Relaxed surfaces of SSe5 (P1)

Miller indices refer to the conventional cell with roughly a = 6.7 Å, b = 6.7 Å, c = 6.7 Å, alpha = 115.3°, beta = 115.3°, gamma = 115.3°. A slab's termination, or an adsorbate's site, needn't be the most stable one. Unless it was free, the lattice is the bulk crystal's, which may come from another functional.

A (100) slab (4 S and 20 Se atoms), relaxed in r2SCAN+rVV10 with the first 12 atoms held:
24
Lattice="6.5764 0 0 -2.7373 6.0093 0 0 0 28.2121" pbc="T T F"
Se 1.459 4.748 10.984
Se 3.725 1.953 11.511
Se 3.649 4.311 11.775
Se 0.361 1.623 12.494
Se 0.18 3.961 12.81
S 2.45 1.267 13.195
Se 5.185 0.214 15.017
Se 4.714 3.428 15.545
Se -1.938 5.786 15.809
Se 1.35 3.098 16.528
Se 1.169 5.436 16.843
S 3.439 2.743 17.228
Se 0.425 3.209 6.879
Se 2.716 0.476 7.43
Se 2.637 2.844 7.614
Se 5.944 0.153 8.467
Se -0.811 2.496 8.744
S -1.263 5.83 9.14
Se -0.422 1.67 19.078
Se -0.873 4.906 19.616
Se 1.792 1.259 19.84
Se 2.358 4.577 20.694
Se 4.915 0.916 20.928
S 4.459 4.278 21.337

A (001) slab (4 S and 20 Se atoms), relaxed in r2SCAN+rVV10 with the first 12 atoms held:
24
Lattice="6.5764 0 0 2.8497 6.0687 0 0 0 28.1879" pbc="T T F"
Se 6.574 2.587 10.944
Se 3.211 1.687 11.46
S 5.3 0.956 11.747
Se 4.308 5.026 12.408
Se 6.499 4.173 12.709
Se 3.029 3.224 13.249
Se 0.987 1.008 14.938
Se 4.2 0.108 15.454
S 2.562 5.445 15.741
Se 5.298 3.447 16.403
Se 7.488 2.594 16.703
Se 4.019 1.645 17.244
Se 5.54 4.222 6.885
Se 2.218 3.287 7.429
S 4.315 2.548 7.638
Se 0.465 0.542 8.405
Se 5.508 5.749 8.673
Se 8.631 4.785 9.242
Se 4.799 5.543 18.954
Se 8.028 4.6 19.467
S 3.544 3.862 19.709
Se 6.261 1.86 20.553
Se 1.879 0.989 20.759
Se 7.887 6.067 21.301

A (010) slab (4 S and 20 Se atoms), relaxed in r2SCAN+rVV10 with the first 12 atoms held:
24
Lattice="6.6034 0 0 -2.9449 6.0231 0 0 0 28.1407" pbc="T T F"
Se 2.331 1.13 10.958
Se -0.058 3.845 11.373
Se 0.128 1.516 11.731
Se 3.425 4.163 12.37
S 3.521 1.963 12.653
Se 1.248 4.661 13.175
Se -1.546 5.574 14.966
Se -0.99 2.267 15.381
Se 2.854 5.961 15.739
Se 2.493 2.584 16.378
S 2.588 0.384 16.661
Se 0.316 3.082 17.183
Se 3.297 2.801 6.861
Se 0.899 5.456 7.313
Se 1.072 3.108 7.556
Se -2.242 5.769 8.371
S 4.446 3.56 8.595
Se 5.109 0.212 9.151
Se 4.141 4.014 18.992
Se 4.682 0.685 19.443
Se 1.915 4.367 19.742
Se 1.541 1.001 20.517
S -1.301 4.81 20.71
Se -0.649 1.411 21.278

A (10-2) slab (5 S and 25 Se atoms), relaxed in r2SCAN+rVV10 with the first 12 atoms held:
30
Lattice="6.5764 0 0 1.8604 8.6279 0 0 0 27.6086" pbc="T T F"
Se 4.89 7.247 12.142
Se 8.359 8.338 12.102
Se 4.308 0.605 12.23
S 1.573 2.683 12.569
Se 2.848 4.5 12.613
Se 6.06 3.464 12.653
Se 2.772 5.089 14.911
Se 5.879 3.998 14.951
Se 7.158 5.984 15.04
Se 3.837 1.251 15.422
S 4.423 8.062 15.378
Se 0.473 0.215 15.462
S 4.29 0.501 7.035
Se 5.498 2.338 7.004
Se 2.186 1.203 7.106
Se 5.474 2.994 9.26
Se 2.011 1.863 9.365
Se 3.268 3.87 9.387
S 7.144 5.974 9.699
Se 5.05 6.738 9.842
Se 1.816 7.792 9.809
Se 3.772 1.802 17.727
Se 0.322 0.696 17.765
Se 1.581 2.677 17.952
S 5.435 4.793 18.168
Se 6.685 6.632 18.236
Se 3.333 5.546 18.254
Se 6.589 7.215 20.531
Se 3.174 6.027 20.553
Se 4.379 8.021 20.681

A (2-10) slab (5 S and 25 Se atoms), relaxed in r2SCAN+rVV10 with the first 12 atoms held:
30
Lattice="6.6034 0 0 1.7938 8.5129 0 0 0 27.8217" pbc="T T F"
S 3.739 1.476 12.15
Se 0.347 0.457 12.261
Se 4.344 8.112 12.364
Se 7.138 6.118 12.622
Se 5.832 4.147 12.783
Se 2.712 5.192 12.819
S 2.807 4.719 14.986
Se 6.018 3.7 15.097
Se 1.618 2.842 15.2
Se 4.412 0.848 15.457
Se 4.9 7.39 15.619
Se 1.78 8.435 15.655
Se 4.197 8.131 7.017
Se 2.963 6.149 7.132
Se 6.394 7.286 7.196
S 6.488 6.737 9.342
Se 3.1 5.678 9.429
Se 5.315 4.843 9.527
Se 1.472 2.81 9.701
Se 0.194 0.841 9.944
Se 3.663 1.921 9.978
S 1.843 8.003 17.83
Se 5.069 6.974 17.932
Se 7.275 6.136 18.111
Se 3.425 4.108 18.299
Se 2.146 2.112 18.434
Se 5.625 3.22 18.491
S 5.671 2.716 20.649
Se 2.328 1.574 20.72
Se 4.556 0.825 20.805

A (10-1) slab (3 S and 15 Se atoms), relaxed in r2SCAN+rVV10 with the first 6 atoms held:
18
Lattice="4.4075 0 0 -1.4762 6.4086 0 0 0 29.2158" pbc="T T F"
Se 3.967 0.548 12.594
Se -0.846 4.955 13.276
Se 0.68 2.118 13.96
Se 2.547 4.644 15.4
Se -0.35 1.695 16.047
S -0.835 6.188 16.622
Se 1.006 3.742 6.943
Se 1.997 1.705 7.595
Se 2.112 5.25 8.345
Se 0.989 1.384 9.719
Se 1.044 4.836 10.408
S 2.023 2.906 10.966
Se 1.096 3.844 18.248
Se 2.14 1.821 18.941
Se 2.239 5.404 19.616
Se 1.122 1.572 21.05
Se 1.253 5.006 21.721
S 2.188 3.068 22.264

A (-111) slab (5 S and 25 Se atoms), relaxed in r2SCAN+rVV10 with the first 14 atoms held:
30
Lattice="7.0471 0 0 -1.5948 6.9408 0 0 0 30.339" pbc="T T F"
Se 0.314 6.111 11.731
Se 4.981 0.718 12.043
Se -0.171 2.042 12.541
Se 2.367 4.071 13.468
Se 1.203 0.436 13.612
S 3.697 2.616 14.515
Se 5.527 3.778 14.99
Se 1.553 5.326 15.302
Se 3.448 6.649 15.8
Se 0.534 1.738 16.727
Se 4.823 5.043 16.871
S 1.863 0.283 17.774
Se 3.694 1.445 18.249
Se -0.28 2.993 18.561
Se 0.461 1.782 6.97
S 1.784 0.343 7.997
Se 3.633 1.479 8.413
Se -0.309 3.128 8.736
Se 1.636 4.387 9.216
Se 4.207 6.402 10.221
Se 3.002 2.767 10.281
S 5.529 4.952 11.265
Se 1.615 4.312 19.053
Se 4.185 6.348 20.02
Se 2.977 2.709 20.121
S 5.503 4.875 21.051
Se 0.297 6.008 21.572
Se 4.967 0.628 21.872
Se -0.214 1.941 22.406
Se 1.159 0.335 23.421

A (02-1) slab (5 S and 25 Se atoms), relaxed in r2SCAN+rVV10 with the first 12 atoms held:
30
Lattice="6.7045 0 0 1.8918 8.4714 0 0 0 27.641" pbc="T T F"
S 8.379 7.941 12.104
Se 4.957 6.94 12.158
Se 4.469 0.38 12.271
Se 1.595 2.274 12.563
Se 6.125 3.198 12.653
Se 2.909 4.234 12.739
S 2.683 4.696 14.91
Se 5.966 3.695 14.965
Se 7.37 5.606 15.078
Se 4.495 7.5 15.37
Se 3.918 0.989 15.545
Se 2.321 8.424 15.46
Se 4.426 0.367 6.944
Se 2.216 1.169 7.072
Se 5.651 2.349 7.136
S 5.468 2.782 9.299
Se 2.066 1.712 9.367
Se 3.428 3.656 9.482
Se 7.287 5.587 9.651
Se 5.103 6.478 9.842
Se 1.866 7.542 9.927
S 3.715 1.43 17.718
Se 0.311 0.409 17.767
Se 1.69 2.316 17.953
Se 5.553 4.238 18.185
Se 3.361 5.138 18.286
Se 6.85 6.22 18.31
S 6.632 6.772 20.459
Se 3.274 5.681 20.571
Se 4.592 7.607 20.599

A (1-11) slab (5 S and 25 Se atoms), relaxed in r2SCAN+rVV10 with the first 14 atoms held:
30
Lattice="7.1309 0 0 1.8146 6.8866 0 0 0 30.3202" pbc="T T F"
Se 7.7 5.365 11.769
S 1.154 1.969 11.974
Se 3.793 6.863 12.549
Se 5.245 3.949 13.442
Se 1.92 5.904 13.632
Se 3.298 3.023 14.438
Se 4.109 0.873 15.015
S 6.509 4.364 15.22
Se 7.334 2.371 15.795
Se 3.469 6.344 16.688
Se 5.461 1.412 16.878
Se 1.523 5.418 17.684
Se 2.333 3.268 18.261
S 4.733 6.758 18.466
Se 3.531 6.08 6.928
Se 1.591 5.14 7.862
Se 2.386 3.01 8.44
S 4.8 6.482 8.685
Se 5.581 4.475 9.291
Se 7.013 1.545 10.205
Se 3.682 3.531 10.337
Se 5.076 0.622 11.194
Se 5.553 4.766 19.043
Se 6.993 1.823 19.975
Se 3.68 3.815 20.115
Se 5.06 0.902 20.988
Se 7.633 5.622 21.578
S 1.133 2.211 21.756
Se 1.956 0.231 22.284
Se 1.943 6.122 23.364

A (1-10) slab (3 S and 15 Se atoms), relaxed in r2SCAN+rVV10 with the first 6 atoms held:
18
Lattice="4.4075 0 0 1.3968 6.454 0 0 0 29.2057" pbc="T T F"
Se 0.55 0.215 12.554
Se 5.34 4.661 13.312
Se 3.888 1.783 13.973
S 1.958 4.342 15.255
Se 0.601 1.35 16.009
Se 5.375 5.773 16.652
Se 3.439 3.579 6.961
Se 2.477 1.539 7.663
Se 2.342 5.094 8.369
S 3.463 1.234 9.624
Se 3.469 4.698 10.395
Se 2.45 2.652 11.025
Se 3.469 3.334 18.183
Se 2.483 1.296 18.918
Se 2.377 4.88 19.614
S 3.519 1.017 20.861
Se 3.446 4.463 21.673
Se 2.493 2.39 22.244

A (11-1) slab (5 S and 25 Se atoms), relaxed in r2SCAN+rVV10 with the first 14 atoms held:
30
Lattice="7.1309 0 0 -1.7648 6.8226 0 0 0 30.3913" pbc="T T F"
Se 0.264 5.857 11.892
Se 5.124 0.527 12.096
Se -0.06 1.758 12.671
Se 2.394 3.786 13.503
S 1.203 0.194 13.612
Se 3.746 2.179 14.589
Se 5.619 3.504 15.169
Se 1.583 4.996 15.372
Se 3.53 6.228 15.947
Se 0.618 1.433 16.78
S 4.794 4.664 16.888
Se 0.205 6.648 17.865
Se 3.843 1.151 18.446
Se -0.192 2.643 18.649
Se 0.544 1.639 6.934
Se 1.944 0.063 7.96
Se 3.78 1.404 8.547
Se -0.25 2.888 8.766
Se 1.708 4.105 9.363
Se 4.176 6.129 10.237
S 2.967 2.527 10.283
Se 5.528 4.528 11.317
Se 1.753 3.869 19.222
Se 4.223 5.906 20.109
S 3.012 2.306 20.157
Se 5.566 4.279 21.179
Se 0.339 5.552 21.783
Se 5.241 0.294 21.99
Se 0.052 1.488 22.533
S -0.465 6.749 23.466

A (-211) slab (5 S and 25 Se atoms), relaxed in r2SCAN+rVV10 with the first 12 atoms held:
30
Lattice="4.4075 0 0 -0.0794 11.0838 0 0 0 30.9408" pbc="T T F"
Se 0.601 7.527 12.62
Se 3.482 10.316 13.476
S 0.562 4.158 13.721
Se 2.491 1.302 13.908
Se 3.978 6.099 14.201
Se 2.467 8.967 15.146
Se 3.612 1.958 15.883
Se 2.085 4.748 16.74
S 3.493 9.674 16.984
Se 1.015 6.818 17.171
Se 2.581 0.531 17.464
Se 1.071 3.399 18.409
Se 2.111 10.378 7.008
Se 1.159 1.36 7.393
Se 1.05 8.997 8.596
Se 2.168 1.984 9.414
Se 0.51 4.818 10.196
S 1.996 9.696 10.479
Se 3.856 6.864 10.678
Se 1.071 0.553 10.94
Se 3.949 3.443 11.88
Se 2.132 7.48 19.151
Se 0.555 10.293 20.025
S 2.13 4.118 20.219
Se 3.968 1.29 20.434
Se 1.155 6.038 20.744
Se 3.93 8.966 21.678
Se 0.606 1.976 22.436
S 0.508 9.679 23.519
Se 4.003 0.511 23.968

A (01-1) slab (4 S and 20 Se atoms), relaxed in r2SCAN+rVV10 with the first 12 atoms held:
24
Lattice="4.4075 0 0 1.5344 6.5266 0 0 0 34.6064" pbc="T T F"
Se 0.622 0.456 12.492
Se 5.444 5.012 13.164
Se 3.999 2.048 13.906
Se 2.106 4.597 15.237
S 0.583 1.583 15.851
Se 5.499 6.278 16.573
Se 3.633 3.764 18.033
Se 2.512 1.794 18.706
Se 2.602 5.356 19.448
Se 3.582 1.379 20.779
S 3.593 4.891 21.393
Se 2.568 3.059 22.115
Se 3.527 3.732 6.949
Se 2.509 1.705 7.565
Se 2.476 5.254 8.385
Se 3.531 1.306 9.658
S 3.493 4.817 10.308
Se 2.494 2.956 11.014
Se 0.691 0.569 23.606
Se 5.527 5.107 24.27
Se 4.035 2.165 24.997
Se 2.156 4.754 26.354
S 0.55 1.725 26.98
Se 5.502 6.396 27.641

A (11-2) slab (5 S and 25 Se atoms), relaxed in r2SCAN+rVV10 with the first 12 atoms held:
30
Lattice="4.4075 0 0 0.0582 11.2107 0 0 0 30.6724" pbc="T T F"
Se 4.057 7.835 12.583
Se 1.094 10.778 13.403
Se 2.157 1.612 13.792
Se 4.023 4.52 13.765
S 0.641 6.469 14.044
Se 2.164 9.393 15
Se 1.126 2.298 15.809
Se 2.571 5.241 16.629
Se 3.691 7.286 17.018
Se 1.15 10.193 16.992
S 2.117 0.932 17.27
Se 3.64 3.855 18.226
Se 2.446 10.736 6.948
Se 3.43 1.576 7.371
Se 3.509 9.312 8.488
Se 2.434 2.169 9.41
Se 4.061 5.108 10.137
Se 2.523 10.052 10.517
Se 0.722 7.154 10.595
S 3.476 0.801 10.817
Se 0.647 3.722 11.778
Se 2.663 7.982 19.036
Se 4.156 10.912 19.884
Se 0.81 1.763 20.234
Se 2.596 4.67 20.176
S 3.606 6.601 20.513
Se 0.844 9.57 21.485
Se 4.257 2.473 22.272
Se 4.293 10.386 23.46
S 0.851 1.109 23.7

A (1-21) slab (5 S and 25 Se atoms), relaxed in r2SCAN+rVV10 with the first 12 atoms held:
30
Lattice="4.4075 0 0 -0.1376 11.2884 0 0 0 30.6176" pbc="T T F"
Se 3.75 7.601 12.503
Se 0.795 10.427 13.358
Se 3.84 4.132 13.605
Se 1.947 1.258 13.697
Se 0.463 6.214 14.055
S 1.821 9.185 14.886
Se 0.877 1.915 15.707
Se 2.33 4.741 16.562
Se 0.83 9.735 16.809
Se 3.344 6.861 16.901
Se 1.998 0.528 17.26
S 3.355 3.499 18.09
Se 2.102 10.525 6.993
Se 3.24 1.335 7.299
S 3.153 9.257 8.455
Se 2.252 1.98 9.327
Se 3.85 4.833 10.137
Se 2.241 9.806 10.42
Se 0.434 6.936 10.524
Se 3.424 0.603 10.839
S 0.423 3.575 11.679
Se 2.262 7.514 18.909
Se 3.762 10.35 19.749
Se 2.328 4.05 19.98
Se 0.51 1.178 20.116
Se 3.317 6.122 20.494
S 0.41 9.098 21.252
Se 3.917 1.829 22.16
Se 3.852 9.607 23.168
Se 0.581 0.377 23.664
